Relaxed structures: Sc5SiS5

Films of Sc5SiS5 with (100) faces were cut to different thicknesses. Each has the bulk's composition, and bare surfaces. Indices refer to the conventional cell of the ordered crystal (C2/m). The in-plane lattice was held at the bulk's, and all atoms relaxed.

Sc5SiS5 (C2/m), relaxed in r2SCAN+D3(BJ):
{"group": "C2/m", "cell": {"a": 11.684, "b": 5.22, "c": 7.379, "beta": 108.37}, "sites": [["S", "2d", 0, 0.5, 0.5], ["S", "4i", 0.1693, 0, 0.3338], ["S", "4i", 0.1712, 0, 0.8391], ["Sc", "2a", 0, 0, 0], ["Sc", "4i", 0.1616, 0.5, 0.8247], ["Sc", "4i", 0.1652, 0.5, 0.3371], ["Si", "2b", 0, 0.5, 0]]}

The (100) surface of Sc5SiS5 (C2/m), 5.5 Å film, relaxed in r2SCAN:
11
Lattice="5.2483 0 0 0 7.4252 0 0 0 16.7444" pbc="T T F"
S 2.624 3.796 6.378
S 2.624 7.362 6.378
Sc 0 0.069 6.67
Sc 0 3.664 6.67
S 0 1.866 8.372
Si 0 5.579 8.372
Sc 2.624 5.579 8.372
Sc 0 0.069 10.074
Sc 0 3.664 10.074
S 2.624 3.796 10.367
S 2.624 7.362 10.367

The (100) surface of Sc5SiS5 (C2/m), 5.5 Å film, relaxed in PBEsol:
11
Lattice="5.1878 0 0 0 7.3251 0 0 0 16.7444" pbc="T T F"
S 2.594 3.739 6.4
S 2.594 7.268 6.4
Sc 0 0.074 6.672
Sc 0 3.608 6.672
S 0 1.841 8.372
Si 0 5.504 8.372
Sc 2.594 5.504 8.372
Sc 0 0.074 10.073
Sc 0 3.608 10.073
S 2.594 3.739 10.344
S 2.594 7.268 10.344

The (100) surface of Sc5SiS5 (C2/m), 5.5 Å film, relaxed in r2SCAN+D3(BJ):
11
Lattice="5.2198 0 0 0 7.3793 0 0 0 16.7444" pbc="T T F"
S 2.61 3.767 6.375
S 2.61 7.322 6.375
Sc 0 0.071 6.666
Sc 0 3.639 6.666
S 0 1.855 8.372
Si 0 5.544 8.372
Sc 2.61 5.544 8.372
Sc 0 0.071 10.078
Sc 0 3.639 10.078
S 2.61 3.767 10.37
S 2.61 7.322 10.37

The (100) surface of Sc5SiS5 (C2/m), 11.0 Å film, relaxed in r2SCAN:
22
Lattice="5.2483 0 0 0 7.4252 0 0 0 22.2419" pbc="T T F"
S 2.624 3.752 6.319
S 2.624 7.419 6.323
Sc 0 0.1 6.69
Sc 0 3.647 6.694
Sc 2.624 5.583 8.102
Si 0 5.591 8.324
S 0 1.866 8.394
Sc 0 0.032 10.242
Sc 0 3.705 10.198
S 2.624 3.766 10.222
S 2.624 7.412 10.209
S 0 1.9 12.033
Sc 2.624 1.854 12
S 0 5.546 12.02
Sc 2.624 5.607 12.044
S 2.624 0.02 13.848
Si 2.624 3.721 13.918
Sc 0 3.729 14.14
Sc 2.624 5.665 15.547
Sc 2.624 1.786 15.552
S 0 1.893 15.919
S 0 5.56 15.923

The (100) surface of Sc5SiS5 (C2/m), 11.0 Å film, relaxed in PBEsol:
22
Lattice="5.1878 0 0 0 7.3251 0 0 0 22.2419" pbc="T T F"
S 2.594 0.003 6.4
S 2.594 3.688 6.394
Sc 0 0.101 6.739
Sc 0 3.59 6.742
Sc 2.594 5.504 8.181
S 0 1.841 8.443
Si 0 5.512 8.376
S 2.594 0.001 10.185
Sc 0 3.646 10.237
S 2.594 3.702 10.208
Sc 0 0.038 10.273
Sc 2.594 1.823 11.969
S 0 5.484 12.034
Sc 2.594 5.54 12.005
S 0 1.86 12.057
S 2.594 0.02 13.799
Si 2.594 3.675 13.866
Sc 0 3.682 14.061
Sc 2.594 1.76 15.503
Sc 2.594 5.596 15.5
S 0 1.858 15.841
S 0 5.498 15.848

The (100) surface of Sc5SiS5 (C2/m), 11.0 Å film, relaxed in r2SCAN+D3(BJ):
22
Lattice="5.2198 0 0 0 7.3793 0 0 0 22.2419" pbc="T T F"
S 2.61 3.723 6.334
S 2.61 7.378 6.338
Sc 0 0.101 6.7
Sc 0 3.622 6.705
Sc 2.61 5.548 8.128
Si 0 5.555 8.338
S 0 1.854 8.409
Sc 0 0.033 10.248
Sc 0 3.681 10.207
S 2.61 3.737 10.216
S 2.61 7.371 10.201
Sc 2.61 1.841 11.994
S 0 1.883 12.041
S 0 5.517 12.026
Sc 2.61 5.573 12.035
S 2.61 0.02 13.833
Si 2.61 3.699 13.904
Sc 0 3.706 14.114
Sc 2.61 1.774 15.542
Sc 2.61 5.632 15.537
S 0 1.876 15.904
S 0 5.531 15.908

The (100) surface of Sc5SiS5 (C2/m), 16.5 Å film, relaxed in r2SCAN:
33
Lattice="5.2483 0 0 0 7.4252 0 0 0 27.7394" pbc="T T F"
S 2.624 3.76 6.278
S 2.624 7.424 6.289
Sc 0 0.109 6.647
Sc 0 3.65 6.647
Sc 2.624 5.585 8.065
Si 0 5.595 8.278
S 0 1.875 8.352
Sc 0 3.71 10.142
Sc 0 0.042 10.185
S 2.624 3.785 10.207
S 2.624 7.415 10.187
Sc 2.624 1.846 12.024
S 0 1.891 11.981
S 0 5.57 11.97
Sc 2.624 5.634 12.063
S 2.624 0.02 13.87
Sc 0 3.733 13.87
Si 2.624 3.733 13.87
Sc 2.624 1.832 15.677
Sc 2.624 5.619 15.716
S 0 1.895 15.769
S 0 5.575 15.758
S 2.624 3.68 17.533
S 2.624 0.05 17.553
Sc 0 3.755 17.598
Sc 0 7.423 17.554
S 0 5.591 19.387
Si 0 1.87 19.462
Sc 2.624 1.881 19.674
Sc 0 3.816 21.093
Sc 0 7.356 21.093
S 2.624 0.042 21.451
S 2.624 3.705 21.462

The (100) surface of Sc5SiS5 (C2/m), 16.5 Å film, relaxed in PBEsol:
33
Lattice="5.1878 0 0 0 7.3251 0 0 0 27.7394" pbc="T T F"
S 2.594 0.005 6.413
S 2.594 3.694 6.396
Sc 0 0.106 6.741
Sc 0 3.59 6.738
Sc 2.594 5.502 8.191
S 0 1.847 8.445
Si 0 5.51 8.374
S 2.594 -0.001 10.206
Sc 0 3.648 10.232
S 2.594 3.719 10.241
Sc 0 0.042 10.264
S 0 1.842 12.048
Sc 2.594 1.812 12.034
S 0 5.509 12.026
Sc 2.594 5.564 12.071
S 2.594 0.02 13.87
Sc 0 3.682 13.87
Si 2.594 3.682 13.87
Sc 2.594 1.8 15.669
S 0 1.856 15.714
S 0 5.523 15.691
Sc 2.594 5.552 15.706
S 2.594 0.04 17.533
S 2.594 3.646 17.499
Sc 0 3.717 17.508
Sc 0 7.322 17.475
S 0 5.518 19.295
Si 0 1.855 19.366
Sc 2.594 1.863 19.549
Sc 0 3.775 21.002
Sc 0 7.259 20.998
S 2.594 0.035 21.326
S 2.594 3.671 21.344

The (100) surface of Sc5SiS5 (C2/m), 16.5 Å film, relaxed in r2SCAN+D3(BJ):
33
Lattice="5.2198 0 0 0 7.3793 0 0 0 27.7394" pbc="T T F"
S 2.61 0.003 6.323
S 2.61 3.73 6.311
Sc 0 0.109 6.676
Sc 0 3.624 6.675
Sc 2.61 5.549 8.11
Si 0 5.557 8.31
S 0 1.863 8.385
Sc 0 0.042 10.21
Sc 0 3.685 10.171
S 2.61 3.755 10.219
S 2.61 7.374 10.195
Sc 2.61 1.833 12.032
S 0 1.87 12.005
S 0 5.543 11.992
Sc 2.61 5.6 12.069
S 2.61 0.02 13.87
Sc 0 3.71 13.87
Si 2.61 3.71 13.87
Sc 2.61 1.82 15.67
S 0 1.876 15.748
S 0 5.55 15.734
Sc 2.61 5.586 15.707
S 2.61 0.045 17.544
S 2.61 3.664 17.521
Sc 0 7.377 17.53
Sc 0 3.734 17.568
Si 0 1.862 19.429
S 0 5.556 19.354
Sc 2.61 1.87 19.629
Sc 0 3.795 21.064
Sc 0 7.31 21.064
S 2.61 0.037 21.417
S 2.61 3.689 21.429
